Relaxed point defects in AlSi11Y16 (P-4)

Each is one defect in a periodic cell, named by the atoms that it adds and removes. Nearby atoms may have rearranged, and its site needn't be the most stable one. Unless it was free, the lattice is the bulk crystal's, which may come from another functional.

Si in place of one Al atom (AlSi23Y32), relaxed in LDA:
56
Lattice="-8.6005 -8.6005 0 -8.6005 0 8.6005 17.2009 17.2009 -17.2009" pbc="T T T"
Y 9.149 9.199 -16.638
Y 14.477 15.638 -15.638
Y 11.336 11.406 -14.448
Si 8.609 10.742 -13.982
Si 6.434 7.522 -12.898
Si 10.752 13.983 -12.899
Y 12.307 16.618 -12.326
Y 7.028 10.17 -11.321
Y 10.17 11.319 -11.335
Si 7.525 12.901 -10.751
Y 1.57 5.882 -10.166
Y 7.03 7.033 -10.173
Si 4.301 6.454 -9.653
Y 3.715 9.203 -9.256
Y 4.88 12.316 -9.169
Si 2.152 3.218 -8.603
Si 6.442 9.67 -8.592
Y 0.574 0.587 -8.014
Y -0.577 3.729 -8.02
Si 0.009 6.459 -7.52
Y 2.736 5.795 -7.053
Y 5.901 7.013 -7.049
Al 3.225 8.6 -6.45
Si 5.387 12.911 -6.444
Y -2.699 1.587 -5.852
Si 0.017 2.153 -5.372
Y -0.58 4.878 -4.883
Y 0.549 8.002 -4.863
Si -2.159 -1.069 -4.309
Si 2.149 5.398 -4.304
Y -3.72 -3.716 -3.732
Y -3.712 4.884 -3.712
Y -4.886 -0.603 -3.644
Si -4.299 2.147 -3.248
Y -1.57 1.567 -2.728
Y 1.562 2.738 -2.734
Si -1.075 4.3 -2.15
Si 1.064 8.594 -2.14
Y -1.573 -1.57 -1.579
Y 1.562 5.862 -1.566
Si -4.302 -2.152 -1.068
Y -4.894 0.583 -0.574
Y -3.712 3.716 -0.588
Si -6.451 -5.398 0.003
Si -2.167 1.078 -0.003
Y -9.18 -4.878 0.583
Si -8.584 -2.153 1.072
Y -5.857 -2.724 1.567
Si -3.214 4.29 2.144
Si -5.375 0 2.15
Y -11.324 -7.037 2.737
Y -5.857 2.724 2.733
Y -9.178 -3.729 3.72
Y -8.027 -0.587 3.713
Si -12.902 -6.448 5.368
Si -7.537 0.006 6.44

One Al vacancy (AlSi22Y32), relaxed in LDA:
55
Lattice="-8.6005 -8.6005 0 -8.6005 0 8.6005 17.2009 17.2009 -17.2009" pbc="T T T"
Y 9.13 9.198 -16.649
Y 14.479 15.616 -15.621
Y 11.312 11.445 -14.538
Si 8.604 10.759 -14
Si 6.443 7.506 -12.891
Si 10.771 13.935 -12.892
Y 4.889 4.891 -12.273
Y 3.726 8.018 -12.29
Y 10.2 11.305 -11.392
Y 7.043 10.186 -11.346
Si 7.556 12.904 -10.756
Y 1.586 5.869 -10.166
Y 7.047 7.051 -10.169
Si 4.317 6.458 -9.638
Y 3.702 9.203 -9.232
Y 4.9 12.313 -9.163
Si 2.186 3.205 -8.648
Si 6.451 9.671 -8.627
Y 0.569 0.589 -8.012
Y -0.547 3.727 -8.034
Si 0.008 6.457 -7.522
Y 2.736 5.828 -7.039
Y 5.9 7.013 -7.046
Al 3.236 8.641 -6.394
Si 5.378 12.883 -6.401
Y 5.932 10.159 -5.932
Si 0.03 2.143 -5.387
Y -0.579 4.868 -4.886
Y 0.569 8.019 -4.865
Si -2.17 -1.014 -4.299
Si 2.152 5.423 -4.294
Y -3.73 -3.699 -3.709
Y -4.871 -0.559 -3.591
Y -1.569 1.572 -2.771
Y 1.564 2.726 -2.759
Si -1.124 4.287 -2.158
Si 1.114 8.61 -2.141
Y -1.58 -1.564 -1.574
Y 1.555 5.847 -1.565
Si -4.309 -2.16 -1.048
Y -4.933 0.548 -0.474
Y -3.674 3.736 -0.51
Si -6.452 -5.385 -0.038
Si -2.197 1.089 -0.047
Y -9.171 -4.881 0.58
Si -8.581 -2.153 1.073
Y -5.85 -2.72 1.568
Si -5.375 -0.004 2.198
Si -3.21 4.298 2.178
Y -11.325 -7.047 2.727
Y -5.847 2.744 2.721
Y -9.189 -3.716 3.718
Y -8.005 -0.598 3.713
Si -12.894 -6.442 5.372
Si -7.553 0.005 6.437
